Relaxed structures from a DFT study of V vacancy in VSi2 (P6222)

They can include metastable forms and reference structures, such as a clean host or a free molecule. Learned potentials proposed many of the starting structures, and made any amorphous part.

A periodic cell (Si108V53), relaxed in r2SCAN:
161
Lattice="0 0 12.6521 13.5893 0 0 -6.7947 11.7687 0" pbc="T T T"
Si 1.105 0.653 1.032
Si 10.219 3.271 1.032
Si 7.912 4.556 1.049
Si -3.383 11.137 1.049
Si 5.633 0.639 1.053
Si 10.185 0.651 1.054
V 3.403 1.965 1.057
V 7.92 1.96 1.057
Si 1.138 3.273 1.054
Si 5.69 3.285 1.053
Si -1.148 4.555 1.075
Si 3.356 4.554 1.054
V -3.389 5.87 1.054
V 1.137 5.89 1.05
V 5.664 5.886 1.054
Si -1.107 7.195 1.059
Si 3.424 7.209 1.054
Si 7.951 7.207 1.054
Si -3.423 8.486 1.054
Si 1.104 8.484 1.054
Si 5.636 8.498 1.059
V -5.672 9.823 1.054
V -1.136 9.807 1.054
V 3.391 9.803 1.05
Si 1.172 11.139 1.054
Si 5.676 11.138 1.075
Si -0.052 1.36 3.112
Si 11.375 2.564 3.112
V 2.252 0.018 3.152
Si 4.53 1.283 3.162
Si 9.072 1.276 3.157
Si 2.251 2.649 3.157
Si 6.793 2.641 3.162
V 0.007 3.929 3.18
V 4.534 3.927 3.161
V 9.071 3.906 3.152
Si -2.261 5.191 3.169
Si 2.264 5.202 3.162
Si 6.8 5.196 3.16
Si -0.001 6.566 3.163
Si 4.531 6.568 3.162
Si 9.06 6.569 3.162
V 2.264 7.847 3.162
V 6.796 7.842 3.163
V -2.268 7.851 3.163
Si -4.532 9.124 3.162
Si -0.003 9.125 3.162
Si 4.529 9.127 3.163
Si -2.271 10.497 3.16
Si 2.264 10.491 3.162
Si 6.789 10.502 3.169
V -0.006 11.766 3.161
V 4.521 11.764 3.179
Si 3.417 0.642 5.269
Si 7.952 0.639 5.269
Si 12.493 0.645 5.264
V 1.132 1.96 5.274
V 5.662 1.962 5.271
V 10.191 1.965 5.274
Si -1.17 3.279 5.264
Si 3.372 3.285 5.269
Si 7.906 3.283 5.269
Si 1.157 4.559 5.277
Si 5.69 4.562 5.271
Si 10.22 4.552 5.272
V -1.134 5.884 5.274
V 3.398 5.887 5.271
V 7.93 5.883 5.269
Si -3.424 7.206 5.27
Si 1.106 7.208 5.273
Si 5.637 7.209 5.271
Si -1.109 8.484 5.271
Si 3.422 8.485 5.273
Si 7.952 8.488 5.27
V -3.402 9.81 5.269
V 1.13 9.806 5.271
V 5.662 9.809 5.274
Si -5.691 11.141 5.272
Si -1.162 11.131 5.271
Si 3.371 11.134 5.277
Si 1.102 0.644 7.385
Si 5.634 0.639 7.379
Si 10.167 0.641 7.38
V -1.133 1.962 7.38
V 3.397 1.962 7.381
V 7.926 1.962 7.381
Si 1.155 3.284 7.38
Si 5.688 3.285 7.379
Si 10.221 3.28 7.385
Si -1.157 4.557 7.375
Si 3.369 4.562 7.38
Si 7.902 4.562 7.378
V -3.398 5.885 7.38
V 1.132 5.885 7.379
V 5.662 5.886 7.38
Si -1.107 7.206 7.382
Si 3.423 7.208 7.381
Si 7.952 7.208 7.38
Si -3.424 8.486 7.38
Si 1.105 8.485 7.381
Si 5.635 8.487 7.382
V -5.663 9.808 7.38
V -1.134 9.807 7.38
V 3.396 9.808 7.379
Si -3.373 11.131 7.378
Si 1.159 11.132 7.38
Si 5.686 11.136 7.375
V 2.262 0.001 9.486
V 6.792 0 9.488
V 11.326 -0.001 9.486
Si -0.011 1.272 9.495
Si 4.53 1.279 9.487
Si 9.062 1.277 9.483
Si 2.261 2.647 9.483
Si 6.793 2.646 9.487
Si 11.334 2.653 9.496
V -0.003 3.925 9.486
V 4.531 3.924 9.488
V 9.06 3.924 9.486
Si -2.258 5.194 9.488
Si 2.265 5.202 9.491
Si 6.796 5.202 9.489
Si -0.002 6.563 9.491
Si 4.53 6.571 9.489
Si 9.06 6.567 9.489
V -2.265 7.842 9.491
V 2.264 7.846 9.488
V 6.794 7.851 9.491
Si -4.532 9.126 9.489
Si -0.002 9.122 9.489
Si 4.53 9.13 9.491
Si -2.267 10.491 9.489
Si 2.263 10.491 9.491
Si 6.786 10.499 9.488
Si 3.42 0.641 11.597
Si 7.952 0.64 11.598
Si 12.437 0.725 11.648
V 1.14 1.966 11.58
V 5.661 1.962 11.597
V 10.183 1.958 11.58
Si -1.114 3.199 11.648
Si 3.371 3.284 11.598
Si 7.903 3.283 11.597
Si 1.154 4.55 11.603
Si 5.688 4.564 11.598
Si 10.224 4.553 11.591
V -1.125 5.866 11.608
V 3.402 5.888 11.599
V 7.923 5.89 11.597
Si -3.425 7.206 11.598
Si 1.11 7.206 11.598
Si 5.634 7.215 11.6
Si -1.105 8.478 11.6
Si 3.418 8.487 11.598
Si 7.953 8.487 11.598
V -3.395 9.803 11.597
V 1.127 9.805 11.599
V 5.653 9.827 11.608
Si -5.696 11.14 11.591
Si -1.16 11.128 11.598
Si 3.374 11.143 11.603
